Relaxed structures from a DFT study of the aqueous equilibrium C7H6NO4⁺ ⇌ C7H5NO4 + H⁺; ligand, in any protonation state: dipicolinate

They can include metastable forms and fragments. Learned potentials proposed many of the starting structures.

A dissolved species (7 C, 6 H, 1 N and 4 O atoms, charge +1, singlet), relaxed in B3LYP-D4 in a continuum of water:
18
pbc="F F F"
N -0.203 -0.008 -0.685
C 1.11 -0.072 -0.41
C 2.006 -0.151 -1.615
O 1.553 -0.155 -2.74
O 3.283 -0.211 -1.292
C 1.532 -0.06 0.915
C 0.572 0.018 1.928
C -0.786 0.084 1.602
C -1.154 0.069 0.26
C -2.563 0.132 -0.262
O -3.458 0.209 0.702
O -2.796 0.111 -1.452
H 2.596 -0.112 1.144
H 0.882 0.029 2.974
H -1.553 0.146 2.372
H -0.496 -0.018 -1.673
H 3.837 -0.261 -2.097
H -4.361 0.248 0.329

A dissolved species (7 C, 6 H, 1 N and 4 O atoms, charge +1, singlet), relaxed in B3LYP-D4 in a continuum of water:
18
pbc="F F F"
N -0.286 0.468 0.288
C -0.775 -0.199 -0.773
C -2.121 0.276 -1.248
O -2.56 -0.399 -2.291
O -2.697 1.189 -0.694
C -0.037 -1.234 -1.333
C 1.203 -1.556 -0.773
C 1.678 -0.842 0.329
C 0.901 0.186 0.852
C 1.349 0.998 2.036
O 0.46 1.918 2.372
O 2.407 0.8 2.588
H -0.431 -1.775 -2.193
H 1.799 -2.366 -1.198
H 2.64 -1.067 0.788
H -3.435 -0.063 -2.569
H 0.767 2.437 3.142
H -0.863 1.228 0.675

A dissolved species (7 C, 6 H, 1 N and 4 O atoms, charge +1, singlet), relaxed in B3LYP-D4 in a continuum of water:
18
pbc="F F F"
N -0.297 0.373 0.203
C -0.747 -0.282 -0.884
C -2.085 0.103 -1.452
O -2.652 1.079 -0.762
O -2.552 -0.441 -2.427
C 0.032 -1.286 -1.448
C 1.266 -1.592 -0.871
C 1.7 -0.892 0.257
C 0.886 0.103 0.787
C 1.289 0.897 1.999
O 0.368 1.786 2.336
O 2.34 0.714 2.569
H -0.337 -1.813 -2.328
H 1.892 -2.376 -1.301
H 2.657 -1.104 0.733
H -3.519 1.322 -1.141
H 0.643 2.296 3.124
H -0.884 1.113 0.607

A dissolved species with 12 outer waters (7 C, 30 H, 1 N and 16 O atoms, charge +1, singlet), relaxed in B3LYP-D4 in a continuum of water:
54
pbc="F F F"
N 0.998 -1.556 -0.433
C 0.277 -2.156 -1.398
C -0.549 -1.242 -2.267
O -1.597 -1.803 -2.782
O -0.194 -0.08 -2.421
C 0.355 -3.534 -1.564
C 1.195 -4.268 -0.723
C 1.926 -3.615 0.271
C 1.805 -2.236 0.401
C 2.546 -1.451 1.458
O 2.645 -0.196 1.176
O 2.977 -2.028 2.452
H -0.23 -4.015 -2.348
H 1.278 -5.35 -0.843
H 2.587 -4.158 0.946
H -2.247 -1.088 -3.24
H 2.921 0.5 1.981
H 0.827 -0.534 -0.25
O -1.428 2.812 -0.995
H -1.096 2.825 -1.923
H -2.28 2.321 -1.048
O -5.406 -1.36 -4.669
H -6.016 -1.657 -3.974
H -5.942 -0.78 -5.232
O 5.013 -1.465 4.252
H 4.331 -1.626 3.562
H 5.825 -1.265 3.761
O -3.175 -0.108 -3.693
H -3.422 0.372 -2.863
H -4.003 -0.539 -4.023
O -3.588 1.087 -1.257
H -4.486 1.318 -0.975
H -3.267 0.403 -0.612
O -2.403 -0.711 0.407
H -1.561 -0.207 0.529
H -2.785 -0.788 1.294
O -0.401 4.363 1.032
H -1.079 4.965 1.372
H -0.836 3.868 0.296
O -0.123 0.813 0.428
H 0.127 1.247 1.273
H -0.503 1.535 -0.127
O 3.856 0.777 5.285
H 4.363 -0.027 5.002
H 4.515 1.374 5.671
O 0.499 2.389 2.662
H -0.075 2.303 3.438
H 0.166 3.18 2.161
O 3.077 1.549 2.824
H 2.172 1.949 2.867
H 3.334 1.296 3.752
O -0.646 2.403 -3.623
H -0.502 1.466 -3.374
H 0.226 2.727 -3.897

A dissolved species with 12 outer waters (7 C, 30 H, 1 N and 16 O atoms, charge +1, singlet), relaxed in B3LYP-D4 in a continuum of water:
54
pbc="F F F"
N 0.624 -2.083 1.206
C -0.301 -2.74 0.484
C -1.61 -2.027 0.259
O -2.196 -2.362 -0.848
O -2.014 -1.229 1.095
C -0.04 -4.028 0.025
C 1.184 -4.621 0.341
C 2.121 -3.914 1.097
C 1.818 -2.624 1.518
C 2.797 -1.811 2.327
O 2.297 -0.694 2.764
O 3.93 -2.232 2.517
H -0.794 -4.552 -0.56
H 1.407 -5.633 -0.001
H 3.085 -4.345 1.363
H -3.049 -1.777 -1.078
H 2.964 -0.09 3.297
H 0.442 -1.074 1.434
O 1.849 -0.14 -1.255
H 1.366 0.193 -0.47
H 1.329 0.191 -2.017
O -4.127 0.522 0.812
H -4.742 0.614 1.555
H -3.473 -0.163 1.078
O 0.877 3.451 -2.364
H 1.519 3.298 -1.653
H 0.714 2.557 -2.754
O -2.323 0.847 -2.659
H -2.695 1.668 -3.063
H -2.106 1.132 -1.736
O 3.832 0.818 4.089
H 4.663 0.286 4.209
H 4.091 1.592 3.562
O 5.788 -1.031 4.238
H 6.62 -0.851 3.773
H 5.236 -1.53 3.597
O 0.362 0.682 1.001
H -0.445 1.134 0.647
H 0.784 1.309 1.606
O 0.31 0.949 -3.359
H -0.665 0.843 -3.208
H 0.462 0.751 -4.295
O -1.546 4.22 -1.417
H -0.626 4.023 -1.74
H -1.521 5.122 -1.064
O -4.108 -0.905 -1.565
H -4.371 -0.384 -0.773
H -3.573 -0.263 -2.101
O -1.827 1.814 -0.13
H -2.694 1.637 0.291
H -1.815 2.759 -0.411
O -3.121 3.35 -3.52
H -2.633 3.78 -2.777
H -4.054 3.559 -3.365

A dissolved species with 12 outer waters (7 C, 30 H, 1 N and 16 O atoms, charge +1, singlet), relaxed in B3LYP-D4 in a continuum of water:
54
pbc="F F F"
N 0.423 -1.498 -1.098
C -0.46 -1.982 -1.991
C -1.64 -1.094 -2.287
O -2.63 -1.704 -2.871
O -1.59 0.092 -1.995
C -0.215 -3.2 -2.616
C 0.953 -3.899 -2.298
C 1.854 -3.366 -1.374
C 1.561 -2.139 -0.785
C 2.487 -1.464 0.197
O 2.441 -0.17 0.111
O 3.183 -2.128 0.954
H -0.928 -3.585 -3.344
H 1.164 -4.857 -2.777
H 2.78 -3.877 -1.113
H -3.412 -1.067 -3.101
H 2.835 0.36 0.934
H 0.144 -0.655 -0.51
O 0.777 0.334 3.258
H 0.852 -0.566 3.607
H 0.294 0.24 2.397
O -0.456 0.214 0.817
H -0.485 1.143 0.481
H -1.391 -0.102 0.9
O 5.408 0.852 3.261
H 5.35 0.677 4.212
H 5.604 -0.026 2.845
O 1.986 3.598 1.052
H 2.41 2.811 1.469
H 1.845 4.225 1.777
O -0.266 2.754 -0.214
H 0.023 2.594 -1.126
H 0.536 3.112 0.25
O -2.898 -0.953 1.067
H -3.057 -1.199 1.991
H -3.706 -0.45 0.791
O -5.048 0.5 0.219
H -5.728 -0.053 -0.193
H -4.63 0.998 -0.531
O -3.738 1.812 -1.775
H -2.924 1.265 -1.839
H -3.437 2.677 -1.4
O -2.667 4.069 -0.608
H -3.084 4.256 0.247
H -1.79 3.674 -0.384
O -4.594 -0.177 -3.509
H -4.518 0.654 -2.991
H -5.442 -0.569 -3.248
O 3.021 1.238 2.078
H 2.286 0.915 2.665
H 3.88 1.123 2.569
O 5.748 -1.468 1.88
H 6.051 -2.25 2.366
H 4.838 -1.688 1.584
